Relaxed structures from a DFT study of the gas-phase ligand exchange WH2Cp2 + Al(CH3)2Cl → WHCp2Cl + AlH(CH3)2

They can include metastable forms and fragments. Learned potentials proposed many of the starting structures.

The reactants' complex (1 Al, 12 C, 1 Cl, 18 H and 1 W atoms, singlet), relaxed in ωB97X-D3(BJ):
33
pbc="F F F"
W 0.597 -0.585 -0.14
C -0.116 -0.22 -2.334
H -1.127 0.106 -2.566
C 0.316 -1.571 -2.17
H -0.288 -2.46 -2.338
C 1.713 -1.524 -1.843
H 2.362 -2.388 -1.714
C 2.124 -0.15 -1.779
H 3.126 0.226 -1.582
C 0.984 0.64 -2.099
H 0.952 1.728 -2.114
C 1.758 -2.072 1.069
H 2.531 -2.703 0.637
C 1.964 -0.775 1.648
H 2.906 -0.242 1.756
C 0.697 -0.351 2.165
H 0.506 0.603 2.655
C -0.262 -1.363 1.907
H -1.32 -1.302 2.151
C 0.373 -2.426 1.214
H -0.101 -3.35 0.89
H 0.711 1.072 0.221
H -1.093 -0.375 -0.133
Al -1.082 1.727 0.495
C -1.864 2.379 -1.188
H -2.594 1.67 -1.617
H -1.151 2.654 -1.983
H -2.425 3.3 -0.948
C -2.377 1.173 1.874
H -1.937 0.906 2.849
H -3.032 0.344 1.554
H -3.031 2.043 2.065
Cl 0.181 3.285 1.398
